Relaxed structures: Pm-3m KMgH3(110) on Pm-3m BaSnO3(100)

3 cells of KMgH3(110) on 4 of BaSnO3(100), with [1-10] along [011]; the film is strained by +3.8% and −2.2% in the plane and +0.5% along its normal. The learned potential PET-MAD placed the film on the substrate, for up to three pairs of terminations. DFT then relaxed up to 6 Å on each side of the interface, with the rest of the substrate held and the rest of the film rigid, and the same atoms of each slab alone.

The interface (20 Ba, 63 H, 21 K, 21 Mg, 60 O and 20 Sn atoms), relaxed in r2SCAN+rVV10:
205
Lattice="4.1233 4.1233 0 -8.2465 8.2465 0 0 0 53.76" pbc="T T F"
O 2.059 2.06 7.179
O -2.065 6.183 7.179
O 2.059 6.183 7.179
O -2.065 10.307 7.179
Ba -4.122 4.122 7.303
Ba 0.001 4.122 7.303
Ba -8.245 8.245 7.303
Ba -4.122 8.245 7.303
O 0 2.06 9.24
Sn 2.06 2.059 9.218
O -2.061 4.122 9.24
O 2.062 4.122 9.24
O -4.123 6.183 9.24
Sn -2.063 6.183 9.218
O 0 6.183 9.24
Sn 2.061 6.183 9.218
O -6.184 8.245 9.24
O -2.061 8.245 9.24
O -4.123 10.306 9.24
Sn -2.063 10.306 9.218
O -2.063 2.062 11.289
O 2.061 2.062 11.289
Ba -0.003 4.12 11.318
Ba 4.121 4.12 11.318
O -6.186 6.185 11.289
O -2.063 6.185 11.289
Ba -4.126 8.244 11.318
Ba -0.002 8.244 11.318
Sn -2.062 2.062 13.352
O 0 2.062 13.352
Sn 2.062 2.062 13.352
O -2.062 4.123 13.352
O 2.062 4.123 13.352
Sn -6.185 6.185 13.352
O -4.123 6.185 13.352
Sn -2.062 6.185 13.352
O 0 6.185 13.352
O -6.185 8.246 13.352
O -2.062 8.246 13.352
O -4.123 10.308 13.352
Ba 0 0 15.414
O -2.062 2.062 15.414
O 2.062 2.062 15.414
Ba -4.123 4.123 15.414
Ba 0 4.123 15.414
O -6.185 6.185 15.414
O -2.062 6.185 15.414
Ba -4.123 8.246 15.414
Sn -2.062 2.062 17.476
O 0 2.062 17.476
Sn 2.062 2.062 17.476
O -2.062 4.123 17.476
O 2.062 4.123 17.476
Sn -6.185 6.185 17.476
O -4.123 6.185 17.476
Sn -2.062 6.185 17.476
O 0 6.185 17.476
O -6.185 8.246 17.476
O -2.062 8.246 17.476
O -4.123 10.308 17.476
Ba 0 0 19.537
O -2.062 2.062 19.537
O 2.062 2.062 19.537
Ba -4.123 4.123 19.537
Ba 0 4.123 19.537
O -6.185 6.185 19.537
O -2.062 6.185 19.537
Ba -4.123 8.246 19.537
O -2.033 4.122 21.541
O 0.01 2.044 21.601
Sn -2.055 2.073 21.588
O 2.04 4.133 21.6
O -4.14 6.17 21.614
Sn -2.075 6.187 21.592
O 0.008 6.198 21.611
O -6.182 8.247 21.592
O -2.074 8.242 21.616
Sn -6.173 10.299 21.605
O -4.132 10.334 21.561
Sn -2.076 10.307 21.601
Ba 0.023 4.134 23.526
O -2.071 6.075 23.627
O -2.199 10.335 23.649
O -1.969 2.127 23.674
Ba 4.112 4.128 23.656
Ba -4.155 8.244 23.703
Ba -0.012 8.251 23.689
O -6.138 10.321 23.689
O -1.963 8.248 25.516
O 0.004 6.067 25.621
O -4.153 6.243 25.599
O -6.443 8.241 25.615
Sn -2.025 2.103 25.719
O 1.996 4.106 25.68
Sn -2.109 6.244 25.663
Sn -2.073 10.309 25.704
Sn -6.159 10.258 25.794
O -1.871 4.155 25.883
O 0.04 2.33 25.96
O -4.139 10.005 26.05
Mg 0.117 4.303 26.639
H 1.961 5.866 27.425
H -2.249 6.09 27.43
H -2.233 10.4 27.471
H -6.034 10.309 27.654
K 0.153 0.459 28.127
Mg -3.96 9.425 28.087
H -0.178 5.213 28.37
K -4.439 5.982 28.557
H -2.584 8.135 28.596
Mg -1.282 6.723 28.817
K -1.955 3.42 28.901
H -5.181 8.396 29.478
H -3.336 10.582 29.621
H -0.171 7.787 29.867
H 0.245 2.817 29.998
H 2.417 5.084 30.032
H -2.325 5.751 30.087
K -5.626 10.864 31.13
H -4.869 6.018 31.184
Mg -6.268 7.416 31.19
Mg -0.677 1.846 31.329
K 0.128 5.194 31.295
K -2.847 8.168 31.306
H -7.552 8.731 31.344
H -2.1 3.331 31.464
Mg -3.441 4.676 31.473
H -5.156 8.409 32.622
H -3.113 10.459 32.642
H -0.433 7.771 32.713
H 0.322 2.907 32.778
H 2.393 4.985 32.788
H -2.501 5.735 32.786
K -2.098 3.275 34.136
Mg 1.338 3.962 34.136
H -0.036 5.336 34.136
K -4.846 6.024 34.136
Mg -1.411 6.711 34.136
H -2.785 8.085 34.136
K -7.595 8.772 34.136
Mg -4.159 9.46 34.136
H -5.534 10.834 34.136
H 0.308 2.931 35.547
H 2.369 4.993 35.547
H -2.441 5.68 35.547
H -0.38 7.742 35.547
H -5.19 8.429 35.547
H -3.128 10.49 35.547
Mg -0.723 1.9 36.958
H -2.098 3.275 36.958
Mg -3.472 4.649 36.958
K -0.036 5.336 36.958
H -4.846 6.024 36.958
Mg -6.221 7.398 36.958
K -2.785 8.085 36.958
H -7.595 8.772 36.958
K -5.534 10.834 36.958
H 0.308 2.931 38.37
H 2.369 4.993 38.37
H -2.441 5.68 38.37
H -0.38 7.742 38.37
H -5.19 8.429 38.37
H -3.128 10.49 38.37
K -2.098 3.275 39.781
Mg 1.338 3.962 39.781
H -0.036 5.336 39.781
K -4.846 6.024 39.781
Mg -1.411 6.711 39.781
H -2.785 8.085 39.781
K -7.595 8.772 39.781
Mg -4.159 9.46 39.781
H -5.534 10.834 39.781
H 0.308 2.931 41.193
H 2.369 4.993 41.193
H -2.441 5.68 41.193
H -0.38 7.742 41.193
H -5.19 8.429 41.193
H -3.128 10.49 41.193
Mg -0.727 1.894 42.622
H -2.091 3.282 42.593
Mg -3.476 4.643 42.622
K -0.064 5.309 42.577
H -4.839 6.03 42.593
Mg -6.225 7.391 42.622
K -2.813 8.058 42.577
H -7.588 8.779 42.593
K -5.562 10.806 42.577
H 2.343 4.968 43.894
H -0.406 7.717 43.894
H -3.155 10.466 43.894
H 0.262 2.885 44.101
H -2.487 5.634 44.101
H -5.236 8.383 44.101
Mg 1.441 4.062 45.312
H -0.177 5.196 45.336
Mg -1.308 6.811 45.312
H -2.926 7.945 45.336
Mg -4.057 9.56 45.312
H -5.674 10.694 45.336
K -2.136 3.235 45.642
K -4.884 5.984 45.642
K -7.633 8.733 45.642
H 2.308 4.933 46.651
H -0.441 7.682 46.651
H -3.19 10.431 46.651

The strained slab of Pm-3m KMgH3(110) alone (63 H, 21 K and 21 Mg atoms), relaxed in r2SCAN+rVV10:
105
Lattice="4.1233 4.1233 0 -8.2465 8.2465 0 0 0 33.6" pbc="T T F"
H 2.336 4.986 7.12
H -2.484 5.662 7.121
H -3.157 10.492 7.127
K -2.139 3.26 8.138
K -4.886 6.014 8.146
K -7.631 8.767 8.126
H -5.67 10.725 8.398
Mg 1.462 4.109 8.459
H -0.062 5.342 8.462
Mg -1.61 6.539 8.466
H -2.811 8.085 8.458
Mg -4.039 9.613 8.459
H 0.236 2.929 9.614
H -0.388 7.763 9.602
H -5.221 8.386 9.616
H 2.379 4.961 9.882
H -2.475 5.675 9.897
H -3.189 10.527 9.885
Mg -0.736 1.912 11.147
Mg -3.507 4.641 11.149
Mg -6.237 7.414 11.147
H -2.134 3.263 11.152
K -0.059 5.339 11.19
H -4.886 6.015 11.153
K -2.812 8.09 11.19
H -7.575 8.822 11.161
K -5.569 10.828 11.193
H 0.293 2.959 12.545
H -0.416 7.733 12.543
H -5.191 8.442 12.546
H 2.366 5.005 12.593
H -2.475 5.673 12.596
H -3.144 10.515 12.594
K -2.115 3.284 13.981
Mg 1.321 3.972 13.981
H -0.054 5.346 13.981
K -4.864 6.033 13.981
Mg -1.428 6.721 13.981
H -2.803 8.095 13.981
K -7.613 8.782 13.981
Mg -4.177 9.469 13.981
H -5.551 10.844 13.981
H 0.29 2.941 15.392
H 2.352 5.002 15.392
H -2.459 5.69 15.392
H -0.397 7.751 15.392
H -5.208 8.438 15.392
H -3.146 10.5 15.392
Mg -0.741 1.91 16.803
H -2.115 3.284 16.803
Mg -3.49 4.659 16.803
K -0.054 5.346 16.803
H -4.864 6.033 16.803
Mg -6.239 7.408 16.803
K -2.803 8.095 16.803
H -7.613 8.782 16.803
K -5.551 10.844 16.803
H 0.29 2.941 18.215
H 2.352 5.002 18.215
H -2.459 5.69 18.215
H -0.397 7.751 18.215
H -5.208 8.438 18.215
H -3.146 10.5 18.215
K -2.115 3.284 19.626
Mg 1.321 3.972 19.626
H -0.054 5.346 19.626
K -4.864 6.033 19.626
Mg -1.428 6.721 19.626
H -2.803 8.095 19.626
K -7.613 8.782 19.626
Mg -4.177 9.469 19.626
H -5.551 10.844 19.626
H 0.29 2.941 21.037
H 2.352 5.002 21.037
H -2.459 5.69 21.037
H -0.397 7.751 21.037
H -5.208 8.438 21.037
H -3.146 10.5 21.037
H -2.108 3.291 22.439
K -0.082 5.319 22.422
H -4.857 6.04 22.439
K -2.831 8.067 22.422
H -7.606 8.789 22.439
K -5.58 10.816 22.422
Mg -0.745 1.903 22.467
Mg -3.494 4.652 22.467
Mg -6.242 7.401 22.467
H 2.325 4.978 23.739
H -0.424 7.727 23.739
H -3.172 10.476 23.739
H 0.244 2.895 23.946
H -2.505 5.644 23.946
H -5.254 8.393 23.946
Mg 1.424 4.072 25.157
H -0.194 5.206 25.181
Mg -1.325 6.821 25.157
H -2.943 7.955 25.181
Mg -4.074 9.57 25.157
H -5.692 10.704 25.181
K -2.153 3.245 25.487
K -4.902 5.994 25.487
K -7.651 8.742 25.487
H 2.29 4.943 26.495
H -0.459 7.692 26.495
H -3.208 10.441 26.495

The interface (20 Ba, 63 H, 21 K, 21 Mg, 60 O and 20 Sn atoms), relaxed in r2SCAN+rVV10:
205
Lattice="4.1233 4.1233 0 -8.2465 8.2465 0 0 0 53.76" pbc="T T F"
O -0.001 2.059 6.998
Sn 2.06 2.06 7.016
O -2.059 4.122 6.998
O 2.064 4.122 6.998
O -4.124 6.182 6.998
Sn -2.063 6.184 7.016
O -0.001 6.182 6.998
Sn 2.06 6.184 7.016
O -6.182 8.245 6.998
O -2.059 8.245 6.998
O -4.124 10.306 6.998
Sn -2.063 10.307 7.016
O 2.062 2.061 9.043
Ba -0.002 4.12 8.989
O -2.062 6.184 9.043
O 2.062 6.184 9.043
Ba -4.125 8.243 8.989
Ba -0.002 8.243 8.989
O -2.062 10.307 9.043
Ba -4.125 12.366 8.989
O 0.001 2.061 11.099
O -2.059 4.122 11.099
O 2.064 4.122 11.099
O -4.122 6.184 11.099
Sn -2.061 6.183 11.104
O 0.001 6.184 11.099
Sn 2.062 6.183 11.104
O -6.183 8.245 11.099
O -2.059 8.245 11.099
Sn -6.184 10.306 11.104
O -4.123 10.308 11.099
Sn -2.061 10.306 11.104
Ba 0 0 13.159
O -2.062 2.062 13.159
O 2.062 2.062 13.159
Ba -4.123 4.123 13.159
Ba 0 4.123 13.159
O -6.185 6.185 13.159
O -2.062 6.185 13.159
Ba -4.123 8.246 13.159
Sn -2.062 2.062 15.221
O 0 2.062 15.221
Sn 2.062 2.062 15.221
O -2.062 4.123 15.221
O 2.062 4.123 15.221
Sn -6.185 6.185 15.221
O -4.123 6.185 15.221
Sn -2.062 6.185 15.221
O 0 6.185 15.221
O -6.185 8.246 15.221
O -2.062 8.246 15.221
O -4.123 10.308 15.221
Ba 0 0 17.282
O -2.062 2.062 17.282
O 2.062 2.062 17.282
Ba -4.123 4.123 17.282
Ba 0 4.123 17.282
O -6.185 6.185 17.282
O -2.062 6.185 17.282
Ba -4.123 8.246 17.282
Sn -2.062 2.062 19.344
O 0 2.062 19.344
Sn 2.062 2.062 19.344
O -2.062 4.123 19.344
O 2.062 4.123 19.344
Sn -6.185 6.185 19.344
O -4.123 6.185 19.344
Sn -2.062 6.185 19.344
O 0 6.185 19.344
O -6.185 8.246 19.344
O -2.062 8.246 19.344
O -4.123 10.308 19.344
O 2.09 2.09 21.393
Ba -4.121 4.126 21.367
Ba 0 4.135 21.381
Ba 4.119 4.119 21.387
O -2.03 6.217 21.401
O 2.016 6.179 21.408
Ba -4.112 8.247 21.381
O -2.067 10.263 21.408
Sn 2.043 2.043 23.45
O -0.006 2.073 23.359
O -2.053 4.154 23.4
O -4.094 6.195 23.401
O -6.175 8.24 23.359
Sn -2.047 2.083 23.479
O 2.075 4.13 23.483
Sn -6.164 6.2 23.479
Sn -2.061 6.186 23.487
O -0.012 6.187 23.515
O -2.06 8.235 23.515
O -4.117 10.322 23.483
Ba -4.101 4.147 25.299
Ba 0.099 4.078 25.389
Ba 4.066 4.067 25.421
Ba -4.169 8.345 25.389
O 1.959 1.959 25.468
O -2.009 2.197 25.504
O -6.053 6.238 25.504
O -2.144 6.103 25.648
H 2.21 4.368 27.548
Mg -1.949 6.295 27.618
H -3.886 10.476 27.55
H -0.692 7.565 27.662
H -0.425 4.601 28.094
H -3.665 7.837 28.097
K -2.494 2.743 28.303
K -5.515 5.762 28.303
Mg 1.096 3.658 28.811
Mg -4.604 9.359 28.808
K 0.225 0.242 28.925
H 2.036 2.051 28.964
H -2.888 5.37 28.974
H -0.192 2.643 30.074
H -5.622 8.072 30.076
H 1.893 4.7 30.218
H -0.811 7.45 30.237
H -3.564 10.156 30.219
K -0.566 5.062 31.368
K -3.201 7.697 31.366
H 0.211 0.229 31.541
Mg -1.191 1.645 31.547
H -2.509 3.042 31.533
Mg -4.029 4.234 31.543
H -5.221 5.753 31.532
Mg -6.618 7.073 31.546
K 2.258 2.272 31.615
H -2.875 5.388 32.814
H -0.127 2.64 32.927
H 1.921 4.713 32.946
H -5.624 8.136 32.928
H -3.551 10.185 32.946
H -0.827 7.436 32.995
K 0.21 0.227 34.338
H 2.272 2.288 34.338
K -2.539 2.975 34.338
Mg 0.897 3.663 34.338
H -0.477 5.037 34.338
K -5.288 5.724 34.338
Mg -1.852 6.412 34.338
H -3.226 7.786 34.338
Mg -4.601 9.16 34.338
H -0.134 2.632 35.749
H 1.928 4.694 35.749
H -2.882 5.381 35.749
H -0.821 7.442 35.749
H -5.631 8.13 35.749
H -3.57 10.191 35.749
H 0.21 0.227 37.16
Mg -1.164 1.601 37.16
K 2.272 2.288 37.16
H -2.539 2.975 37.16
Mg -3.913 4.35 37.16
K -0.477 5.037 37.16
H -5.288 5.724 37.16
Mg -6.662 7.099 37.16
K -3.226 7.786 37.16
H -0.134 2.632 38.572
H 1.928 4.694 38.572
H -2.882 5.381 38.572
H -0.821 7.442 38.572
H -5.631 8.13 38.572
H -3.57 10.191 38.572
K 0.21 0.227 39.983
H 2.272 2.288 39.983
K -2.539 2.975 39.983
Mg 0.897 3.663 39.983
H -0.477 5.037 39.983
K -5.288 5.724 39.983
Mg -1.852 6.412 39.983
H -3.226 7.786 39.983
Mg -4.601 9.16 39.983
H -0.134 2.632 41.395
H 1.928 4.694 41.395
H -2.882 5.381 41.395
H -0.821 7.442 41.395
H -5.631 8.13 41.395
H -3.57 10.191 41.395
H 0.217 0.233 42.795
Mg -1.168 1.594 42.824
K 2.243 2.261 42.779
H -2.532 2.982 42.795
Mg -3.917 4.343 42.824
K -0.506 5.01 42.779
H -5.28 5.731 42.795
Mg -6.666 7.092 42.824
K -3.254 7.758 42.779
H 1.902 4.669 44.096
H -0.847 7.418 44.096
H -3.596 10.167 44.096
H -0.179 2.586 44.303
H -2.928 5.335 44.303
H -5.677 8.084 44.303
H 2.131 2.148 45.538
Mg 1 3.763 45.514
H -0.618 4.897 45.538
Mg -1.749 6.512 45.514
H -3.367 7.646 45.538
Mg -4.498 9.261 45.514
K 0.172 0.187 45.844
K -2.577 2.936 45.844
K -5.326 5.685 45.844
H 1.866 4.634 46.852
H -0.882 7.383 46.852
H -3.631 10.132 46.852
